Relaxed structures from a DFT study of NH on P's site in free-standing monolayer phosphorene

They can include metastable forms and reference structures, such as a clean host or a free molecule. Learned potentials proposed many of the starting structures, and made any amorphous part.

A slab (HNP143, charge +2, net moment 1 μB), relaxed in r2SCAN+rVV10:
145
Lattice="19.7268 0 0 0 27.5215 0 0 0 18" pbc="T T F"
P 1.641 2.747 7.548
P 18.094 2.821 7.493
P 0.028 4.259 7.627
P 4.912 2.686 7.729
P 14.814 2.688 7.72
P 3.299 4.184 7.709
P 16.406 4.214 7.703
P 3.285 27.062 7.662
P 16.454 27.05 7.689
P 0.013 27.152 7.651
P 8.213 2.669 7.788
P 11.509 2.667 7.79
P 6.574 4.141 7.771
P 9.862 4.134 7.793
P 13.148 4.143 7.768
P 1.645 7.322 7.773
P 4.929 7.289 7.803
P 8.22 7.276 7.822
P 11.509 7.277 7.822
P 14.799 7.298 7.805
P 18.079 7.336 7.761
P 6.58 8.746 7.84
P 9.864 8.741 7.846
P 0.005 8.797 7.803
P 3.3 8.776 7.817
P 13.145 8.753 7.84
P 16.424 8.791 7.812
P 1.598 25.647 7.786
P 4.943 25.603 7.759
P 14.785 25.605 7.765
P 18.147 25.641 7.778
P 8.221 25.657 7.817
P 11.513 25.658 7.821
P 6.56 27.107 7.775
P 9.866 27.125 7.814
P 13.17 27.115 7.783
P 1.647 11.894 7.875
P 4.935 11.889 7.884
P 8.222 11.885 7.891
P 11.508 11.885 7.891
P 14.793 11.89 7.885
P 18.082 11.895 7.876
P 9.865 13.349 7.911
P 0.002 13.363 7.894
P 3.294 13.359 7.899
P 6.581 13.351 7.907
P 13.148 13.356 7.906
P 16.436 13.361 7.898
P 1.648 16.469 7.915
P 4.937 16.473 7.921
P 8.223 16.478 7.927
P 11.509 16.476 7.927
P 14.794 16.47 7.92
P 18.084 16.468 7.915
P 0.002 17.936 7.912
P 3.292 17.937 7.914
P 6.578 17.94 7.92
P 9.867 17.941 7.925
P 13.154 17.941 7.921
P 16.44 17.937 7.915
P 1.647 21.043 7.872
P 18.088 21.043 7.871
P 4.933 21.062 7.884
P 8.225 21.064 7.893
P 11.51 21.063 7.894
P 14.8 21.057 7.884
P 0.004 22.513 7.859
P 3.281 22.522 7.85
P 6.579 22.526 7.864
P 9.868 22.531 7.87
P 13.157 22.526 7.868
P 16.451 22.519 7.853
N 0 0.712 9.151
P 18.294 1.606 9.344
P 1.411 1.758 9.559
P 3.166 0.368 9.724
P 16.515 0.338 9.779
P 4.815 1.878 9.823
P 14.89 1.902 9.824
P 3.261 4.95 9.827
P 16.471 4.97 9.816
P 19.721 4.986 9.761
P 1.641 6.442 9.843
P 18.092 6.46 9.827
P 6.5 0.412 9.869
P 9.861 0.412 9.909
P 13.217 0.418 9.877
P 8.18 1.87 9.888
P 11.536 1.878 9.893
P 6.561 4.949 9.87
P 9.863 4.949 9.889
P 13.167 4.951 9.868
P 4.914 6.413 9.878
P 8.212 6.412 9.899
P 11.514 6.414 9.899
P 14.809 6.424 9.88
P 0 9.566 9.915
P 3.285 9.559 9.926
P 6.573 9.552 9.942
P 9.865 9.55 9.946
P 13.155 9.554 9.942
P 16.442 9.564 9.922
P 0.009 23.374 9.933
P 3.275 23.4 9.92
P 6.568 23.397 9.938
P 9.867 23.398 9.947
P 13.164 23.392 9.943
P 16.463 23.396 9.921
P 1.627 24.868 9.902
P 4.92 24.862 9.881
P 8.216 24.861 9.921
P 11.518 24.861 9.924
P 14.815 24.857 9.881
P 18.113 24.861 9.89
P 1.646 11.033 9.951
P 4.933 11.023 9.96
P 8.22 11.015 9.967
P 11.508 11.018 9.967
P 14.794 11.03 9.962
P 18.084 11.036 9.952
P 0.002 14.167 9.993
P 3.29 14.167 9.997
P 6.577 14.169 10.004
P 9.866 14.17 10.006
P 13.153 14.168 10.004
P 16.441 14.167 9.997
P 1.646 15.638 10.004
P 4.933 15.636 10.009
P 8.221 15.635 10.014
P 11.51 15.637 10.014
P 14.797 15.638 10.009
P 18.085 15.638 10.003
P 0.003 18.778 9.995
P 3.291 18.781 9.998
P 6.576 18.792 10.003
P 9.867 18.79 10.009
P 13.157 18.787 10.004
P 16.443 18.778 9.999
P 1.646 20.249 9.975
P 18.086 20.248 9.974
P 4.929 20.256 9.985
P 8.222 20.256 9.993
P 11.513 20.256 9.994
P 14.804 20.254 9.985
H 18.545 2.365 10.507

A slab (HNP143, charge +1), relaxed in r2SCAN+rVV10:
145
Lattice="19.7268 0 0 0 27.5215 0 0 0 18" pbc="T T F"
P 18.151 2.817 7.618
P 3.298 17.925 7.648
P 4.952 21.046 7.648
P 1.654 21.059 7.647
P 1.666 25.604 7.627
P 3.33 27.068 7.631
P 1.647 11.849 7.738
P 4.934 11.844 7.748
P 8.217 11.843 7.749
P 11.503 11.849 7.744
P 14.793 11.855 7.748
P 18.085 11.855 7.745
P 0.005 13.322 7.702
P 3.293 13.318 7.706
P 6.576 13.316 7.711
P 9.858 13.318 7.71
P 13.147 13.322 7.706
P 16.44 13.322 7.702
P 1.653 16.455 7.66
P 4.942 16.453 7.66
P 8.233 16.456 7.664
P 11.52 16.459 7.667
P 14.804 16.459 7.669
P 18.09 16.458 7.665
P 0.009 17.926 7.651
P 6.587 17.925 7.653
P 9.877 17.929 7.658
P 13.164 17.931 7.659
P 16.448 17.929 7.658
P 8.245 21.046 7.655
P 11.54 21.073 7.672
P 14.823 21.091 7.68
P 18.09 21.069 7.66
P 0.01 22.534 7.663
P 3.309 22.519 7.658
P 6.599 22.516 7.659
P 9.882 22.527 7.68
P 13.177 22.554 7.701
P 16.467 22.561 7.7
P 4.983 25.61 7.664
P 8.246 25.655 7.727
P 11.516 25.653 7.747
P 6.593 27.113 7.748
P 1.58 2.714 7.792
P 4.931 2.696 7.832
P 3.286 8.723 7.833
P 6.564 8.705 7.846
P 9.851 8.711 7.848
P 13.131 8.717 7.832
P 16.431 8.732 7.829
P 19.72 8.708 7.825
P 14.829 25.705 7.769
P 18.148 25.774 7.794
P 9.877 27.134 7.791
P 0.115 27.187 7.803
P 16.463 27.203 7.802
P 8.221 2.712 7.881
P 3.264 4.132 7.897
P 6.571 4.182 7.879
P 0.042 4.3 7.85
P 4.916 7.24 7.874
P 8.209 7.239 7.894
P 11.493 7.241 7.917
P 1.647 7.251 7.873
P 14.792 7.263 7.94
P 18.059 7.252 7.927
P 13.146 27.134 7.859
P 11.53 2.729 7.993
P 9.87 4.178 7.961
P 14.7 2.655 8.091
P 13.151 4.228 8.058
P 16.471 3.799 8.656
N 0.253 0.43 9.36
P 3.279 0.319 9.732
P 17.714 2.309 9.739
P 0.014 18.758 9.737
P 3.3 18.756 9.734
P 6.589 18.751 9.741
P 9.882 18.757 9.746
P 13.171 18.761 9.747
P 16.455 18.759 9.745
P 1.658 20.227 9.733
P 4.947 20.222 9.736
P 8.234 20.221 9.743
P 18.099 20.227 9.742
P 1.674 24.799 9.722
P 1.469 1.616 9.772
P 1.643 11.079 9.848
P 0.007 14.184 9.775
P 3.293 14.183 9.779
P 6.581 14.184 9.783
P 9.867 14.184 9.783
P 13.155 14.184 9.779
P 16.445 14.185 9.775
P 1.651 15.653 9.758
P 4.937 15.652 9.759
P 8.225 15.653 9.762
P 11.512 15.652 9.764
P 14.8 15.651 9.764
P 18.09 15.652 9.761
P 11.526 20.228 9.753
P 14.815 20.23 9.756
P 0.033 23.336 9.757
P 3.312 23.324 9.754
P 6.59 23.314 9.759
P 9.874 23.309 9.784
P 13.182 23.347 9.803
P 16.483 23.364 9.802
P 4.955 24.79 9.756
P 8.233 24.782 9.799
P 11.51 24.785 9.816
P 14.829 24.822 9.83
P 18.138 24.828 9.828
P 6.541 0.343 9.87
P 9.813 0.351 9.916
P 16.465 0.47 9.897
P 4.885 1.807 9.884
P 8.174 1.824 9.941
P -0.002 9.615 9.884
P 3.284 9.606 9.898
P 6.567 9.601 9.907
P 9.855 9.609 9.906
P 13.144 9.623 9.889
P 16.436 9.631 9.888
P 4.928 11.076 9.86
P 8.209 11.074 9.861
P 11.497 11.083 9.856
P 14.788 11.09 9.859
P 18.087 11.088 9.856
P 13.049 0.252 10.009
P 11.467 1.797 10.046
P 3.267 4.949 9.994
P 6.555 4.971 9.983
P 19.709 5.015 9.999
P 4.905 6.433 9.977
P 1.655 6.458 9.98
P 8.185 6.462 10.004
P 11.46 6.508 10.047
P 14.667 1.721 10.135
P 9.84 5.002 10.051
P 13.142 5.076 10.141
P 14.731 6.631 10.082
P 18.133 6.584 10.062
H 0.008 27.391 10.174
P 16.408 5.281 10.382

A slab (HNP143, charge +1), relaxed in r2SCAN+rVV10:
145
Lattice="19.7268 0 0 0 27.5215 0 0 0 18" pbc="T T F"
P 18.093 2.822 7.498
P 1.641 2.747 7.557
P 0.028 4.258 7.636
P 0.014 27.159 7.646
P 4.913 2.686 7.733
P 14.813 2.69 7.723
P 3.299 4.184 7.714
P 16.405 4.214 7.711
P 4.944 25.61 7.739
P 14.786 25.614 7.746
P 3.287 27.071 7.655
P 16.454 27.059 7.682
P 8.213 2.667 7.788
P 11.508 2.666 7.791
P 6.574 4.145 7.772
P 9.861 4.138 7.792
P 13.146 4.145 7.77
P 1.645 7.311 7.772
P 4.928 7.277 7.795
P 8.219 7.263 7.808
P 11.508 7.265 7.808
P 14.8 7.289 7.797
P 18.079 7.326 7.762
P 6.579 8.738 7.814
P 9.862 8.734 7.816
P 13.145 8.744 7.814
P 0.005 8.785 7.79
P 3.3 8.766 7.799
P 16.424 8.78 7.794
P 1.647 11.884 7.832
P 4.935 11.877 7.833
P 8.221 11.871 7.833
P 11.507 11.873 7.833
P 14.793 11.881 7.835
P 18.083 11.885 7.832
P 3.294 13.35 7.837
P 6.58 13.345 7.837
P 9.864 13.343 7.837
P 13.148 13.348 7.838
P 0.003 13.353 7.836
P 16.436 13.351 7.837
P 1.648 16.469 7.84
P 4.937 16.471 7.838
P 8.223 16.476 7.837
P 11.508 16.475 7.839
P 14.795 16.471 7.84
P 18.085 16.469 7.84
P 0.003 17.937 7.839
P 3.292 17.939 7.837
P 6.578 17.945 7.834
P 9.866 17.946 7.836
P 13.154 17.944 7.837
P 16.44 17.938 7.839
P 1.648 21.055 7.813
P 4.933 21.073 7.818
P 8.225 21.073 7.82
P 11.51 21.073 7.822
P 14.801 21.069 7.821
P 18.089 21.054 7.814
P 0.005 22.523 7.816
P 3.281 22.535 7.805
P 6.579 22.541 7.811
P 9.868 22.546 7.815
P 13.157 22.539 7.817
P 16.452 22.53 7.809
P 1.599 25.655 7.77
P 8.221 25.662 7.792
P 11.511 25.665 7.796
P 18.147 25.651 7.763
P 6.56 27.117 7.765
P 9.865 27.136 7.802
P 13.169 27.123 7.772
N -0.001 0.709 9.153
P 18.295 1.605 9.345
P 1.414 1.755 9.564
P 3.169 0.364 9.72
P 16.513 0.339 9.775
P 4.819 1.876 9.823
P 14.886 1.899 9.822
P 3.264 4.951 9.83
P 16.468 4.973 9.823
P 19.72 4.987 9.768
P 1.642 6.443 9.846
P 18.09 6.462 9.831
P 6.504 0.406 9.862
P 9.859 0.406 9.901
P 13.213 0.414 9.869
P 8.181 1.871 9.886
P 11.533 1.877 9.891
P 6.563 4.95 9.869
P 9.862 4.951 9.885
P 13.163 4.955 9.867
P 4.916 6.418 9.875
P 8.212 6.42 9.892
P 11.512 6.421 9.891
P 14.806 6.428 9.878
P 0.001 9.574 9.892
P 3.289 9.566 9.898
P 6.576 9.557 9.907
P 9.864 9.556 9.908
P 13.151 9.562 9.907
P 16.439 9.573 9.895
P 1.648 11.041 9.914
P 4.936 11.033 9.917
P 8.22 11.027 9.917
P 11.505 11.029 9.917
P 14.791 11.039 9.918
P 18.083 11.044 9.914
P 0.003 14.173 9.927
P 3.293 14.173 9.927
P 6.58 14.172 9.926
P 9.864 14.173 9.925
P 13.149 14.173 9.927
P 16.438 14.173 9.927
P 1.648 15.643 9.928
P 4.937 15.644 9.927
P 8.222 15.645 9.925
P 11.507 15.645 9.927
P 14.793 15.643 9.928
P 18.084 15.642 9.928
P 0.004 18.775 9.923
P 3.294 18.776 9.921
P 6.578 18.785 9.919
P 9.866 18.783 9.922
P 13.154 18.783 9.921
P 16.44 18.775 9.923
P 1.649 20.244 9.908
P 14.801 20.25 9.913
P 18.086 20.243 9.908
P 4.933 20.254 9.911
P 8.223 20.256 9.913
P 11.51 20.254 9.914
P 0.009 23.367 9.898
P 3.278 23.391 9.883
P 6.57 23.384 9.894
P 9.866 23.386 9.9
P 13.161 23.383 9.9
P 16.461 23.388 9.884
P 14.813 24.85 9.854
P 1.629 24.86 9.878
P 4.924 24.855 9.854
P 8.217 24.854 9.888
P 11.515 24.855 9.891
P 18.113 24.853 9.867
H 18.547 2.371 10.502

A slab (HNP143, charge +1), relaxed in r2SCAN+rVV10:
145
Lattice="19.7268 0 0 0 27.5215 0 0 0 18" pbc="T T F"
P 1.609 2.708 7.74
P 18.119 2.709 7.738
P 0.001 4.221 7.743
P 1.652 7.296 7.837
P 18.076 7.296 7.837
P 0.001 8.76 7.837
P 3.303 8.756 7.847
P 16.425 8.756 7.846
P 3.292 27.1 7.801
P 16.436 27.1 7.801
P 0.001 27.166 7.815
P 4.921 2.664 7.899
P 8.216 2.66 7.938
P 11.513 2.659 7.938
P 14.807 2.664 7.898
P 3.285 4.135 7.868
P 6.573 4.133 7.905
P 9.864 4.129 7.927
P 13.155 4.133 7.904
P 16.443 4.135 7.867
P 8.221 7.248 7.895
P 11.507 7.248 7.895
P 4.928 7.264 7.87
P 14.8 7.264 7.869
P 6.581 8.723 7.874
P 9.864 8.72 7.882
P 13.147 8.723 7.874
P 1.647 11.881 7.851
P 4.938 11.876 7.861
P 8.222 11.869 7.869
P 11.506 11.869 7.869
P 14.79 11.876 7.861
P 18.081 11.881 7.85
P 0.001 13.35 7.852
P 3.294 13.348 7.857
P 6.582 13.345 7.866
P 9.864 13.341 7.871
P 13.146 13.345 7.866
P 16.434 13.348 7.857
P 1.647 16.479 7.864
P 4.937 16.482 7.871
P 8.222 16.487 7.879
P 11.506 16.487 7.879
P 14.79 16.482 7.871
P 18.081 16.479 7.863
P 0.001 17.947 7.875
P 3.292 17.949 7.878
P 16.436 17.949 7.877
P 6.578 17.956 7.885
P 9.864 17.959 7.891
P 13.15 17.956 7.885
P 1.647 21.074 7.88
P 4.931 21.093 7.899
P 8.221 21.089 7.909
P 11.507 21.089 7.909
P 14.797 21.092 7.899
P 18.081 21.074 7.88
P 0.001 22.539 7.902
P 3.279 22.555 7.905
P 6.577 22.56 7.917
P 9.864 22.561 7.923
P 13.151 22.56 7.917
P 16.449 22.555 7.904
P 4.944 25.631 7.877
P 14.785 25.631 7.878
P 1.602 25.683 7.892
P 8.221 25.668 7.936
P 11.507 25.667 7.936
P 18.126 25.683 7.892
P 6.567 27.128 7.922
P 13.161 27.128 7.921
P 9.864 27.14 7.951
N 0.001 0.679 9.476
P 1.492 1.827 9.8
P 18.236 1.828 9.798
P 3.197 0.38 9.876
P 16.532 0.381 9.876
P 0 4.995 9.862
P 1.635 6.463 9.922
P 18.093 6.463 9.922
P 0.001 9.58 9.927
P 3.288 9.579 9.937
P 16.44 9.579 9.936
P 1.645 11.049 9.937
P 4.934 11.045 9.949
P 14.794 11.045 9.949
P 18.083 11.049 9.936
P 0.001 14.171 9.942
P 3.289 14.172 9.946
P 16.438 14.171 9.946
P 1.645 15.64 9.947
P 18.083 15.64 9.947
P 6.525 0.4 10.027
P 13.204 0.4 10.026
P 4.85 1.876 9.998
P 8.192 1.874 10.041
P 11.537 1.874 10.041
P 14.878 1.875 9.997
P 3.259 4.974 9.956
P 6.561 4.971 9.987
P 9.864 4.969 10.009
P 13.167 4.971 9.987
P 16.469 4.975 9.956
P 4.912 6.437 9.962
P 8.213 6.439 9.991
P 11.515 6.439 9.991
P 14.816 6.438 9.962
P 6.573 9.569 9.957
P 9.864 9.566 9.963
P 13.155 9.569 9.957
P 8.219 11.036 9.957
P 11.509 11.036 9.957
P 6.578 14.172 9.955
P 9.864 14.173 9.959
P 13.15 14.172 9.954
P 4.933 15.642 9.955
P 8.22 15.644 9.962
P 11.508 15.644 9.962
P 14.795 15.642 9.954
P 0 18.767 9.965
P 3.289 18.768 9.97
P 6.573 18.776 9.977
P 9.864 18.776 9.984
P 13.155 18.776 9.977
P 16.439 18.767 9.969
P 1.644 20.235 9.964
P 4.927 20.244 9.981
P 8.218 20.246 9.991
P 11.51 20.246 9.991
P 14.801 20.244 9.981
P 18.084 20.235 9.964
P 0.001 23.355 9.992
P 3.276 23.384 9.994
P 6.565 23.376 10.011
P 9.864 23.37 10.019
P 13.163 23.376 10.011
P 16.453 23.384 9.994
P 1.62 24.842 9.986
P 8.217 24.842 10.024
P 11.512 24.842 10.025
P 18.108 24.842 9.986
P 4.92 24.851 9.984
P 14.808 24.851 9.984
P 9.864 0.408 10.052
H -0.001 0.015 10.262

A slab (HNP143, charge +1), relaxed in r2SCAN+rVV10:
145
Lattice="19.7268 0 0 0 27.5215 0 0 0 18" pbc="T T F"
P 0.001 26.63 7.602
P 1.619 2.738 8.142
P 18.108 2.738 8.144
P 0 4.24 8.114
P 1.65 7.3 8.144
P 18.078 7.301 8.145
P 1.647 11.874 8.13
P 4.938 11.871 8.142
P 14.79 11.871 8.143
P 18.08 11.874 8.13
P 0 13.339 8.127
P 3.294 13.339 8.131
P 6.582 13.339 8.138
P 9.864 13.341 8.144
P 13.146 13.339 8.139
P 16.434 13.34 8.133
P 1.649 16.479 8.11
P 4.941 16.479 8.125
P 8.225 16.482 8.14
P 11.503 16.482 8.141
P 14.787 16.479 8.126
P 18.079 16.479 8.11
P 0.001 17.941 8.137
P 3.295 17.946 8.142
P 16.433 17.946 8.143
P 4.898 2.67 8.203
P 14.83 2.671 8.204
P 6.568 4.113 8.232
P 9.864 4.109 8.247
P 13.16 4.113 8.233
P 3.292 4.173 8.169
P 16.436 4.173 8.17
P 4.938 7.28 8.175
P 8.22 7.257 8.2
P 11.508 7.257 8.201
P 14.79 7.28 8.176
P 6.588 8.739 8.178
P 9.864 8.723 8.192
P 13.14 8.739 8.179
P 0 8.766 8.153
P 3.302 8.76 8.16
P 16.426 8.76 8.161
P 8.224 11.868 8.153
P 11.504 11.868 8.153
P 6.583 17.952 8.154
P 9.864 17.958 8.163
P 13.146 17.952 8.155
P 1.653 21.087 8.182
P 4.943 21.086 8.215
P 8.221 21.089 8.233
P 11.507 21.089 8.234
P 14.785 21.086 8.216
P 18.075 21.087 8.182
P 1.669 25.429 8.17
P 18.059 25.429 8.169
P 3.216 27.018 8.15
P 16.512 27.018 8.151
P 8.211 2.644 8.274
P 11.517 2.644 8.275
P 0.001 22.532 8.275
P 3.296 22.547 8.268
P 16.433 22.547 8.269
P 6.581 22.56 8.26
P 9.864 22.558 8.261
P 13.147 22.56 8.26
P 4.931 25.625 8.256
P 14.797 25.626 8.256
P 8.214 25.658 8.286
P 11.514 25.658 8.287
P 6.553 27.115 8.274
P 9.864 27.124 8.3
P 13.175 27.115 8.274
H 0 0.362 9.411
N 0.001 1.082 10.148
P 3.084 0.386 10.235
P 16.643 0.385 10.235
P 0.001 5.023 10.22
P 1.646 6.485 10.238
P 18.082 6.485 10.238
P 0.001 9.594 10.243
P 3.29 9.593 10.247
P 16.439 9.594 10.248
P 1.645 11.061 10.225
P 4.935 11.06 10.237
P 8.221 11.055 10.248
P 11.507 11.055 10.249
P 14.793 11.06 10.239
P 18.083 11.061 10.226
P 0.001 14.179 10.214
P 3.288 14.179 10.218
P 6.577 14.176 10.225
P 9.864 14.176 10.232
P 13.151 14.176 10.226
P 16.44 14.179 10.219
P 1.644 15.643 10.197
P 4.933 15.644 10.211
P 8.22 15.645 10.226
P 11.508 15.645 10.227
P 14.795 15.644 10.213
P 18.084 15.643 10.197
P 0.001 18.744 10.238
P 3.289 18.738 10.245
P 16.439 18.738 10.246
P 4.784 1.828 10.287
P 14.944 1.828 10.288
P 1.491 1.97 10.256
P 18.237 1.97 10.258
P 3.277 5.004 10.259
P 6.557 4.981 10.303
P 9.864 4.973 10.318
P 13.171 4.981 10.304
P 16.451 5.004 10.26
P 8.214 6.439 10.296
P 11.514 6.439 10.296
P 4.925 6.464 10.269
P 14.802 6.464 10.271
P 6.576 9.588 10.259
P 9.864 9.585 10.269
P 13.151 9.588 10.261
P 6.576 18.741 10.26
P 9.864 18.742 10.27
P 13.152 18.741 10.261
P 1.647 20.199 10.26
P 4.932 20.207 10.287
P 8.22 20.213 10.303
P 11.508 20.213 10.303
P 14.797 20.207 10.288
P 18.082 20.199 10.261
P 1.621 24.773 10.322
P 18.107 24.773 10.322
P 6.5 0.403 10.362
P 9.864 0.404 10.398
P 13.228 0.403 10.363
P 8.183 1.869 10.378
P 11.545 1.869 10.379
P 0.001 23.297 10.387
P 3.293 23.338 10.369
P 16.436 23.338 10.369
P 6.569 23.359 10.362
P 9.864 23.36 10.361
P 13.159 23.36 10.362
P 4.92 24.831 10.358
P 8.215 24.829 10.374
P 11.513 24.829 10.374
P 14.808 24.832 10.358

A slab (HNP143, net moment 1 μB), relaxed in r2SCAN+rVV10:
145
Lattice="19.7268 0 0 0 27.5215 0 0 0 18" pbc="T T F"
P -0.001 26.712 7.602
P 1.684 25.463 8.089
P 18.042 25.46 8.09
P 3.212 27.068 8.137
P 16.515 27.066 8.138
P 14.83 2.688 8.248
P 1.619 2.763 8.201
P 18.111 2.762 8.199
P 3.293 4.194 8.235
P 16.436 4.192 8.233
P 0.001 4.263 8.184
P 1.651 7.314 8.238
P 18.078 7.315 8.236
P 1.648 16.459 8.249
P 18.08 16.459 8.248
P 0.001 17.925 8.244
P 3.293 17.928 8.248
P 16.435 17.928 8.248
P 1.656 21.037 8.204
P 4.943 21.048 8.244
P 14.785 21.048 8.245
P 18.071 21.038 8.205
P 0 22.493 8.22
P 3.296 22.511 8.226
P 6.575 22.532 8.242
P 13.152 22.532 8.243
P 16.431 22.511 8.228
P 4.92 25.662 8.212
P 14.807 25.66 8.213
P 4.898 2.689 8.251
P 8.21 2.668 8.309
P 11.517 2.668 8.308
P 6.566 4.136 8.289
P 9.864 4.132 8.302
P 13.162 4.135 8.286
P 4.937 7.292 8.264
P 8.22 7.271 8.283
P 11.508 7.271 8.281
P 14.792 7.293 8.26
P 9.864 8.738 8.284
P 0.001 8.781 8.251
P 3.302 8.775 8.258
P 6.587 8.752 8.275
P 13.141 8.752 8.272
P 16.427 8.775 8.255
P 1.647 11.881 8.262
P 4.937 11.878 8.27
P 8.223 11.875 8.276
P 11.505 11.875 8.275
P 14.791 11.879 8.269
P 18.082 11.881 8.261
P 0.001 13.349 8.264
P 3.293 13.348 8.268
P 6.581 13.347 8.273
P 9.864 13.346 8.275
P 13.147 13.347 8.272
P 16.436 13.348 8.267
P 4.939 16.461 8.259
P 8.224 16.466 8.267
P 11.504 16.466 8.267
P 14.789 16.461 8.258
P 6.58 17.934 8.26
P 9.864 17.938 8.264
P 13.148 17.934 8.26
P 8.222 21.066 8.256
P 11.506 21.066 8.256
P 9.864 22.538 8.252
P 8.215 25.675 8.253
P 11.512 25.674 8.254
P 6.557 27.138 8.255
P 9.864 27.143 8.285
P 13.171 27.137 8.255
H 0.002 0.364 9.407
P 3.092 0.382 10.237
P 16.636 0.383 10.237
N 0.001 1.07 10.168
P 1.613 24.802 10.237
P 18.115 24.802 10.239
P 4.796 1.824 10.322
P 14.932 1.825 10.32
P 1.486 1.959 10.298
P 18.242 1.959 10.297
P 0 5.029 10.299
P 3.277 5.004 10.333
P 16.451 5.005 10.33
P 1.647 6.489 10.325
P 14.801 6.464 10.347
P 18.08 6.489 10.323
P 0.001 9.587 10.348
P 16.438 9.586 10.35
P 18.082 11.056 10.349
P 1.645 15.646 10.342
P 18.083 15.646 10.342
P 0.001 18.767 10.325
P 3.288 18.764 10.332
P 6.579 18.765 10.347
P 9.864 18.772 10.349
P 13.149 18.764 10.347
P 16.439 18.763 10.332
P 1.645 20.232 10.304
P 4.933 20.233 10.336
P 8.218 20.241 10.346
P 11.509 20.241 10.346
P 14.795 20.232 10.336
P 18.082 20.232 10.305
P 0.001 23.315 10.304
P 3.279 23.354 10.308
P 6.559 23.374 10.324
P 9.863 23.372 10.337
P 13.167 23.374 10.326
P 16.448 23.354 10.31
P 4.908 24.841 10.303
P 8.211 24.838 10.335
P 11.516 24.837 10.336
P 14.818 24.84 10.305
P 6.503 0.389 10.356
P 9.864 0.395 10.392
P 13.224 0.39 10.355
P 8.182 1.858 10.398
P 11.546 1.859 10.398
P 6.559 4.979 10.37
P 9.865 4.973 10.381
P 13.17 4.978 10.367
P 8.215 6.44 10.37
P 11.515 6.44 10.369
P 4.927 6.464 10.351
P 3.29 9.586 10.352
P 6.577 9.58 10.363
P 9.864 9.577 10.369
P 13.151 9.58 10.361
P 8.222 11.049 10.364
P 11.506 11.048 10.363
P 1.646 11.056 10.35
P 4.936 11.054 10.359
P 14.793 11.053 10.357
P 0.001 14.177 10.352
P 3.289 14.176 10.355
P 6.578 14.176 10.361
P 9.864 14.175 10.363
P 13.15 14.175 10.36
P 16.439 14.176 10.355
P 4.933 15.646 10.351
P 8.221 15.646 10.359
P 11.507 15.646 10.358
P 14.795 15.645 10.351

A slab (HNP143, net moment 1 μB), relaxed in r2SCAN+rVV10:
145
Lattice="19.7268 0 0 0 27.5215 0 0 0 18" pbc="T T F"
P 16.377 26.999 7.744
P 18.035 25.528 7.781
P 14.719 25.552 7.818
P 13.116 27.066 7.845
P 18.161 2.647 7.867
P 4.98 2.72 7.95
P 8.254 2.718 7.916
P 11.542 2.706 7.878
P 14.833 2.684 7.872
P 16.513 4.106 7.939
P 0.044 4.156 7.929
P 3.35 4.2 7.902
P 6.618 4.193 7.926
P 9.903 4.182 7.902
P 13.196 4.169 7.889
P 1.669 7.284 7.918
P 4.964 7.299 7.914
P 8.253 7.296 7.906
P 11.541 7.283 7.911
P 14.833 7.27 7.914
P 18.105 7.277 7.924
P 0.019 8.748 7.917
P 13.19 8.742 7.914
P 16.465 8.749 7.914
P 3.309 8.759 7.91
P 6.61 8.77 7.901
P 9.901 8.759 7.906
P 1.65 11.875 7.908
P 4.939 11.875 7.906
P 8.23 11.878 7.905
P 11.518 11.878 7.905
P 14.803 11.877 7.907
P 18.09 11.875 7.908
P 0.006 13.345 7.906
P 3.293 13.345 7.906
P 6.583 13.346 7.907
P 9.873 13.348 7.906
P 13.16 13.349 7.906
P 16.446 13.346 7.907
P 1.635 16.468 7.91
P 4.919 16.468 7.912
P 8.201 16.469 7.912
P 11.489 16.467 7.909
P 14.782 16.466 7.906
P 18.073 16.466 7.905
P 3.276 17.939 7.915
P 6.557 17.941 7.915
P 9.844 17.938 7.913
P 13.134 17.934 7.909
P 16.427 17.934 7.904
P 19.716 17.936 7.908
P 11.459 21.035 7.905
P 14.757 21.025 7.895
P 18.063 21.046 7.896
P 1.632 21.063 7.913
P 4.888 21.091 7.933
P 8.168 21.067 7.92
P 9.824 22.519 7.908
P 13.109 22.495 7.887
P 16.4 22.496 7.887
P 19.707 22.521 7.898
P 3.247 22.563 7.935
P 6.534 22.552 7.929
P 8.169 25.648 7.911
P 11.456 25.618 7.876
P 6.548 27.146 7.937
P 9.829 27.103 7.889
P 19.577 27.124 7.897
P 4.855 25.728 7.964
P 1.576 25.759 7.974
P 3.224 27.226 8.003
P 1.711 2.722 8.074
N 19.414 0.38 9.436
P 16.417 0.296 9.826
P 13.165 0.369 9.938
P 18.224 1.584 9.856
P 14.836 1.809 9.931
P 14.748 24.799 9.934
P 18.029 24.802 9.901
P 6.617 0.437 10.024
P 9.888 0.408 9.977
P 8.268 1.895 10.005
P 11.546 1.858 9.958
P 0.022 4.991 10.007
P 3.342 5.022 9.992
P 6.617 5.023 10.012
P 9.902 4.997 9.995
P 13.188 4.97 9.986
P 16.486 4.954 10.024
P 14.84 6.426 10.001
P 1.672 6.462 10.007
P 4.977 6.502 10.008
P 8.268 6.481 9.999
P 11.554 6.454 9.998
P 18.103 6.456 10.016
P 0.016 9.582 10.001
P 3.304 9.584 9.997
P 6.598 9.586 9.991
P 9.886 9.584 9.994
P 13.174 9.579 9.999
P 16.455 9.582 10
P 1.658 11.053 9.997
P 4.949 11.053 9.995
P 8.242 11.055 9.994
P 11.53 11.051 9.994
P 14.813 11.053 9.997
P 18.098 11.052 9.998
P 3.285 14.169 9.996
P 6.573 14.168 9.997
P 9.861 14.171 9.996
P 13.149 14.173 9.995
P 16.437 14.173 9.995
P 19.724 14.171 9.995
P 1.641 15.639 9.997
P 4.928 15.638 9.999
P 8.214 15.639 9.999
P 11.502 15.642 9.997
P 14.792 15.643 9.995
P 18.08 15.642 9.994
P 3.266 18.764 10.005
P 6.546 18.768 10.005
P 9.832 18.761 10.003
P 13.124 18.753 9.999
P 16.42 18.759 9.993
P 19.707 18.763 9.996
P 1.622 20.234 9.999
P 4.903 20.24 10.014
P 8.19 20.235 10.007
P 11.479 20.225 9.998
P 14.769 20.223 9.991
P 18.062 20.232 9.988
P 9.823 23.349 9.994
P 13.109 23.33 9.971
P 16.39 23.329 9.969
P 19.68 23.349 9.98
P 3.234 23.403 10.025
P 6.527 23.382 10.016
P 8.189 24.832 10.002
P 11.474 24.809 9.972
P 1.566 24.856 10.027
P 4.888 24.865 10.037
P 3.295 0.536 10.098
P 5 1.926 10.059
P 1.825 2.169 10.201
H 0.002 27.389 10.256
